Relaxed structures from a DFT study of NH adsorbed on Ir(211) precovered with 9.1 NH per nm²

They can include metastable forms and reference structures, such as a clean host or a free molecule. Learned potentials proposed many of the starting structures, and made any amorphous part.

A slab (H11Ir72N11), relaxed in rev-vdW-DF2 with the first 36 atoms held:
94
Lattice="10.5678 0 0 -2.1136 10.3543 0 0 0 25" pbc="T T F"
Ir 9.511 0.863 6
Ir 7.397 2.589 6
Ir 5.284 4.314 6
Ir 3.17 6.04 6
Ir 1.057 7.766 6
Ir -1.057 9.492 6
Ir 3.523 0 6.788
Ir 1.409 1.726 6.788
Ir -0.705 3.451 6.788
Ir 7.75 5.177 6.788
Ir 5.636 6.903 6.788
Ir 3.523 8.629 6.788
Ir 5.988 0.863 7.575
Ir 3.875 2.589 7.575
Ir 1.761 4.314 7.575
Ir -0.352 6.04 7.575
Ir 8.102 7.766 7.575
Ir 5.988 9.492 7.575
Ir 0 0 8.363
Ir 8.454 1.726 8.363
Ir 6.341 3.451 8.363
Ir 4.227 5.177 8.363
Ir 2.114 6.903 8.363
Ir 0 8.629 8.363
Ir 2.466 0.863 9.151
Ir 0.352 2.589 9.151
Ir 8.806 4.314 9.151
Ir 6.693 6.04 9.151
Ir 4.579 7.766 9.151
Ir 2.466 9.492 9.151
Ir 7.045 0 9.938
Ir 4.932 1.726 9.938
Ir 2.818 3.451 9.938
Ir 0.705 5.177 9.938
Ir -1.409 6.903 9.938
Ir 7.045 8.629 9.938
Ir 9.508 0.851 10.703
Ir 7.39 2.587 10.722
Ir 5.275 4.304 10.71
Ir 3.157 6.031 10.701
Ir 1.059 7.756 10.706
Ir -1.07 9.488 10.694
Ir 7.755 5.188 11.444
Ir 1.411 1.719 11.478
Ir 9.857 3.448 11.467
Ir 5.605 6.899 11.487
Ir 3.508 8.624 11.464
Ir 1.405 10.333 11.499
Ir 5.994 0.866 12.282
Ir 3.889 2.586 12.3
Ir 1.745 4.303 12.305
Ir -0.364 6.032 12.31
Ir 8.097 7.76 12.275
Ir 5.982 9.5 12.312
Ir -0.026 8.595 13.03
Ir 8.415 1.69 13.119
Ir 6.285 3.422 13.144
Ir 4.209 5.163 13.05
Ir 2.101 6.868 13.137
Ir 8.429 10.292 13.114
Ir 6.667 6.067 13.779
Ir 4.604 7.755 13.836
Ir 2.459 0.818 13.897
Ir 0.39 2.608 13.868
Ir 2.453 9.463 13.893
Ir 8.774 4.359 13.968
Ir 2.853 3.606 14.723
Ir 0.744 5.202 14.716
Ir -1.325 6.991 14.703
Ir 7.064 8.567 14.708
Ir 5.057 10.326 14.717
N 0.681 0.829 14.769
Ir 4.898 1.767 14.765
N 9.168 2.582 14.759
N 6.917 4.386 14.796
N 2.855 7.715 14.808
N 3.7 0.205 15.348
H 0.296 0.569 15.692
H 8.983 2.185 15.69
H 6.538 4.143 15.725
H 2.506 7.438 15.736
N 6.344 1.183 15.935
N 0.198 6.673 15.936
N 4.349 3.272 15.971
N 6.629 10.09 15.95
N 8.126 7.733 16.12
N 1.725 4.292 16.174
H 1.327 10.227 16.287
H 6.744 1.688 16.734
H 4.044 2.989 16.917
H 2.17 4.878 16.9
H -0.076 6.367 16.884
H 8.526 8.299 16.885
H 6.322 9.735 16.872

A slab (H11Ir72N11), relaxed in rev-vdW-DF2 with the first 36 atoms held:
94
Lattice="10.5678 0 0 -2.1136 10.3543 0 0 0 25" pbc="T T F"
Ir 9.511 0.863 6
Ir 7.397 2.589 6
Ir 5.284 4.314 6
Ir 3.17 6.04 6
Ir 1.057 7.766 6
Ir -1.057 9.492 6
Ir 3.523 0 6.788
Ir 1.409 1.726 6.788
Ir -0.705 3.451 6.788
Ir 7.75 5.177 6.788
Ir 5.636 6.903 6.788
Ir 3.523 8.629 6.788
Ir 5.988 0.863 7.575
Ir 3.875 2.589 7.575
Ir 1.761 4.314 7.575
Ir -0.352 6.04 7.575
Ir 8.102 7.766 7.575
Ir 5.988 9.492 7.575
Ir 0 0 8.363
Ir 8.454 1.726 8.363
Ir 6.341 3.451 8.363
Ir 4.227 5.177 8.363
Ir 2.114 6.903 8.363
Ir 0 8.629 8.363
Ir 2.466 0.863 9.151
Ir 0.352 2.589 9.151
Ir 8.806 4.314 9.151
Ir 6.693 6.04 9.151
Ir 4.579 7.766 9.151
Ir 2.466 9.492 9.151
Ir 7.045 0 9.938
Ir 4.932 1.726 9.938
Ir 2.818 3.451 9.938
Ir 0.705 5.177 9.938
Ir -1.409 6.903 9.938
Ir 7.045 8.629 9.938
Ir 9.508 0.851 10.682
Ir 7.39 2.581 10.707
Ir 5.287 4.313 10.703
Ir 3.161 6.032 10.709
Ir 1.06 7.754 10.72
Ir -1.067 9.486 10.703
Ir 1.416 1.7 11.527
Ir 9.855 3.435 11.476
Ir 7.76 5.166 11.465
Ir 5.651 6.906 11.464
Ir 3.531 8.646 11.454
Ir 1.388 10.351 11.466
Ir 3.9 2.625 12.249
Ir 5.964 0.848 12.312
Ir 1.77 4.321 12.293
Ir -0.348 6.042 12.285
Ir 8.085 7.738 12.333
Ir 5.97 9.47 12.305
Ir 8.449 1.672 13.044
Ir 10.532 0.018 13.055
Ir 6.325 3.394 13.105
Ir 4.198 5.147 13.123
Ir 2.067 6.848 13.149
Ir -0.069 8.591 13.086
Ir 0.284 2.514 13.822
Ir 2.392 0.902 13.907
Ir 8.836 4.28 13.867
Ir 4.623 7.817 13.896
Ir 2.455 9.48 13.949
Ir 6.747 6.018 13.967
Ir 4.918 1.696 14.634
Ir 2.817 3.423 14.606
Ir 7.15 0.146 14.735
Ir 9.107 7.022 14.728
Ir 7.116 8.818 14.731
N 0.591 9.482 14.739
N 7.074 4.202 14.782
Ir 0.762 5.134 14.779
N 4.934 6.045 14.766
N 2.826 7.72 14.786
N -0.494 3.583 15.324
N 3.173 1.754 15.643
H 0.171 9.222 15.649
H 6.864 3.777 15.699
H 4.575 5.753 15.688
H 2.646 7.356 15.732
N 6.363 1.506 15.975
N 2.366 4.807 15.984
N -0.14 6.402 15.955
N 8.662 8.533 15.966
N 6.084 9.662 16.163
H 9.757 3.291 16.257
H 2.931 1.483 16.605
H 0.227 6.857 16.799
H 6.576 10.265 16.841
H 6.118 1.129 16.905
H 2.096 4.402 16.897
H 8.339 8.196 16.889

A slab (H11Ir72N11), relaxed in rev-vdW-DF2 with the first 36 atoms held:
94
Lattice="10.5678 0 0 -2.1136 10.3543 0 0 0 25" pbc="T T F"
Ir 9.511 0.863 6
Ir 7.397 2.589 6
Ir 5.284 4.314 6
Ir 3.17 6.04 6
Ir 1.057 7.766 6
Ir -1.057 9.492 6
Ir 3.523 0 6.788
Ir 1.409 1.726 6.788
Ir -0.705 3.451 6.788
Ir 7.75 5.177 6.788
Ir 5.636 6.903 6.788
Ir 3.523 8.629 6.788
Ir 5.988 0.863 7.575
Ir 3.875 2.589 7.575
Ir 1.761 4.314 7.575
Ir -0.352 6.04 7.575
Ir 8.102 7.766 7.575
Ir 5.988 9.492 7.575
Ir 0 0 8.363
Ir 8.454 1.726 8.363
Ir 6.341 3.451 8.363
Ir 4.227 5.177 8.363
Ir 2.114 6.903 8.363
Ir 0 8.629 8.363
Ir 2.466 0.863 9.151
Ir 0.352 2.589 9.151
Ir 8.806 4.314 9.151
Ir 6.693 6.04 9.151
Ir 4.579 7.766 9.151
Ir 2.466 9.492 9.151
Ir 7.045 0 9.938
Ir 4.932 1.726 9.938
Ir 2.818 3.451 9.938
Ir 0.705 5.177 9.938
Ir -1.409 6.903 9.938
Ir 7.045 8.629 9.938
Ir 9.494 0.855 10.711
Ir 7.398 2.575 10.717
Ir 5.276 4.32 10.697
Ir 3.165 6.035 10.696
Ir 1.042 7.761 10.705
Ir -1.06 9.485 10.706
Ir -0.698 3.462 11.449
Ir 3.534 0.004 11.473
Ir 1.413 1.692 11.527
Ir 7.744 5.169 11.5
Ir 5.642 6.903 11.479
Ir 3.514 8.62 11.502
Ir 3.896 2.614 12.245
Ir 5.99 0.872 12.305
Ir 1.755 4.294 12.291
Ir -0.352 6.04 12.285
Ir 8.103 7.77 12.288
Ir 5.992 9.488 12.294
Ir 6.311 3.429 13.044
Ir 2.086 6.872 13.027
Ir 4.199 5.151 13.104
Ir -0.05 8.591 13.102
Ir 8.435 10.342 13.059
Ir 8.42 1.684 13.18
Ir 0.305 2.586 13.805
Ir 2.414 0.882 13.935
Ir 8.769 4.291 13.893
Ir 6.636 6.032 13.927
Ir 4.569 7.764 13.882
Ir 2.39 9.416 13.923
Ir 4.921 1.772 14.646
Ir 2.765 3.449 14.593
Ir 0.923 5.34 14.743
Ir -1.331 6.859 14.749
Ir 7.197 8.763 14.735
N 9.159 2.555 14.842
N 4.835 6.01 14.802
N 0.564 9.441 14.788
Ir 4.985 10.341 14.786
N 7.924 5.41 15.334
N 3.696 8.844 15.335
N 3.165 1.788 15.643
H 4.419 5.712 15.704
H 0.094 9.181 15.679
H 8.871 2.299 15.794
N 6.295 1.381 15.945
N 8.735 8.403 15.931
N 2.423 4.846 15.977
N -0.088 6.164 16.182
N 6.254 9.649 16.191
H 7.739 5.091 16.294
H 3.517 8.502 16.289
H 2.92 1.525 16.606
H 8.914 0.008 16.704
H 0.406 6.893 16.723
H 6.122 1.199 16.943
H 2.076 4.502 16.888
H 8.446 8.136 16.886

A slab (H11Ir72N11), relaxed in rev-vdW-DF2 with the first 36 atoms held:
94
Lattice="10.5678 0 0 -2.1136 10.3543 0 0 0 25" pbc="T T F"
Ir 9.511 0.863 6
Ir 7.397 2.589 6
Ir 5.284 4.314 6
Ir 3.17 6.04 6
Ir 1.057 7.766 6
Ir -1.057 9.492 6
Ir 3.523 0 6.788
Ir 1.409 1.726 6.788
Ir -0.705 3.451 6.788
Ir 7.75 5.177 6.788
Ir 5.636 6.903 6.788
Ir 3.523 8.629 6.788
Ir 5.988 0.863 7.575
Ir 3.875 2.589 7.575
Ir 1.761 4.314 7.575
Ir -0.352 6.04 7.575
Ir 8.102 7.766 7.575
Ir 5.988 9.492 7.575
Ir 0 0 8.363
Ir 8.454 1.726 8.363
Ir 6.341 3.451 8.363
Ir 4.227 5.177 8.363
Ir 2.114 6.903 8.363
Ir 0 8.629 8.363
Ir 2.466 0.863 9.151
Ir 0.352 2.589 9.151
Ir 8.806 4.314 9.151
Ir 6.693 6.04 9.151
Ir 4.579 7.766 9.151
Ir 2.466 9.492 9.151
Ir 7.045 0 9.938
Ir 4.932 1.726 9.938
Ir 2.818 3.451 9.938
Ir 0.705 5.177 9.938
Ir -1.409 6.903 9.938
Ir 7.045 8.629 9.938
Ir 9.508 0.853 10.697
Ir 7.382 2.586 10.705
Ir 5.279 4.304 10.721
Ir 3.169 6.043 10.703
Ir 1.052 7.764 10.7
Ir -1.068 9.485 10.695
Ir 7.763 5.186 11.431
Ir 1.402 1.714 11.484
Ir -0.686 3.411 11.517
Ir 5.639 6.909 11.46
Ir 3.516 8.634 11.479
Ir 1.392 10.348 11.502
Ir 1.782 4.352 12.248
Ir 5.989 0.865 12.284
Ir 3.878 2.591 12.313
Ir -0.348 6.025 12.288
Ir 8.092 7.746 12.299
Ir 5.957 9.478 12.329
Ir 8.443 1.715 13.036
Ir -0.04 8.593 13.035
Ir 4.195 5.135 13.12
Ir 2.07 6.878 13.123
Ir 8.401 10.305 13.089
Ir 6.316 3.391 13.156
Ir 8.78 4.289 13.787
Ir 2.407 0.791 13.924
Ir 0.287 2.606 13.931
Ir 6.727 6.041 13.88
Ir 2.446 9.522 13.881
Ir 4.573 7.818 13.98
Ir 2.765 3.459 14.629
Ir 0.658 5.156 14.622
Ir 7.268 0.088 14.737
Ir -1.337 7.016 14.728
Ir 7.108 8.61 14.718
N 0.577 0.811 14.766
Ir 4.909 1.791 14.795
N 7.078 4.261 14.804
N 4.934 6.021 14.765
N 2.732 7.78 14.791
N 3.695 0.237 15.365
H 0.101 0.533 15.652
N 1.034 3.48 15.657
H 4.726 5.6 15.685
H 2.4 7.491 15.722
H 6.76 4.028 15.753
N 6.395 1.266 15.941
N 4.216 3.288 15.994
N 0.112 6.492 15.96
N 6.695 10.115 15.979
N 8.076 7.686 16.175
H 1.347 10.229 16.299
H 0.789 3.209 16.618
H 6.763 1.743 16.772
H 3.877 2.929 16.904
H -0.153 6.206 16.915
H 8.515 8.287 16.893
H 6.368 9.769 16.898

A slab (H10Ir72N10), relaxed in rev-vdW-DF2 with the first 36 atoms held:
92
Lattice="10.5678 0 0 -2.1136 10.3543 0 0 0 25" pbc="T T F"
Ir 9.511 0.863 6
Ir 7.397 2.589 6
Ir 5.284 4.314 6
Ir 3.17 6.04 6
Ir 1.057 7.766 6
Ir -1.057 9.492 6
Ir 3.523 0 6.788
Ir 1.409 1.726 6.788
Ir -0.705 3.451 6.788
Ir 7.75 5.177 6.788
Ir 5.636 6.903 6.788
Ir 3.523 8.629 6.788
Ir 5.988 0.863 7.575
Ir 3.875 2.589 7.575
Ir 1.761 4.314 7.575
Ir -0.352 6.04 7.575
Ir 8.102 7.766 7.575
Ir 5.988 9.492 7.575
Ir 0 0 8.363
Ir 8.454 1.726 8.363
Ir 6.341 3.451 8.363
Ir 4.227 5.177 8.363
Ir 2.114 6.903 8.363
Ir 0 8.629 8.363
Ir 2.466 0.863 9.151
Ir 0.352 2.589 9.151
Ir 8.806 4.314 9.151
Ir 6.693 6.04 9.151
Ir 4.579 7.766 9.151
Ir 2.466 9.492 9.151
Ir 7.045 0 9.938
Ir 4.932 1.726 9.938
Ir 2.818 3.451 9.938
Ir 0.705 5.177 9.938
Ir -1.409 6.903 9.938
Ir 7.045 8.629 9.938
Ir 9.494 0.857 10.712
Ir 7.396 2.575 10.715
Ir 5.273 4.314 10.696
Ir 3.164 6.033 10.707
Ir 1.043 7.76 10.699
Ir -1.063 9.486 10.701
Ir -0.695 3.461 11.433
Ir 1.413 1.69 11.53
Ir 7.738 5.166 11.478
Ir 5.633 6.906 11.462
Ir 3.513 8.615 11.506
Ir 1.408 10.342 11.488
Ir 3.897 2.617 12.25
Ir 5.994 0.877 12.305
Ir 1.762 4.302 12.291
Ir -0.357 6.039 12.282
Ir 8.095 7.763 12.292
Ir 5.988 9.491 12.296
Ir 2.079 6.864 13.041
Ir 6.335 3.447 13.056
Ir -0.052 8.59 13.104
Ir 8.433 10.345 13.055
Ir 8.416 1.688 13.197
Ir 4.222 5.153 13.15
Ir 0.296 2.565 13.824
Ir 8.79 4.329 13.804
Ir 6.716 6.022 13.818
Ir 2.422 0.905 13.948
Ir 4.581 7.744 13.896
Ir 2.412 9.416 13.914
Ir 4.917 1.793 14.644
Ir 2.768 3.469 14.618
Ir 0.761 5.287 14.717
Ir 9.152 6.848 14.702
Ir 7.213 8.762 14.734
N 9.122 2.64 14.833
N 4.988 5.994 14.821
N 0.589 9.457 14.778
Ir 5.007 10.325 14.791
N 3.707 8.833 15.338
N 3.171 1.804 15.657
H 0.162 9.174 15.679
H 8.834 2.418 15.792
H 4.695 5.697 15.761
N 6.293 1.364 15.911
N 8.723 8.337 15.941
N 2.179 4.757 15.98
N -0.431 5.925 16.142
N 6.261 9.633 16.209
H 3.531 8.505 16.297
H 2.932 1.538 16.621
H 8.931 0.007 16.689
H 6.209 1.299 16.934
H 1.893 4.439 16.918
H -0.033 6.497 16.904
H 8.44 8.066 16.897
